Relaxed crystal structures

Fe2Ni (Pnma), relaxed in r2SCAN:
{"group": "Pnma", "cell": {"a": 5.196, "b": 3.415, "c": 7.76}, "sites": [["Fe", "4c", 0.1247, 0.25, 0.2593], ["Ni", "4c", 0.1217, 0.25, 0.586], ["Fe", "4c", 0.1266, 0.25, 0.9222]]}
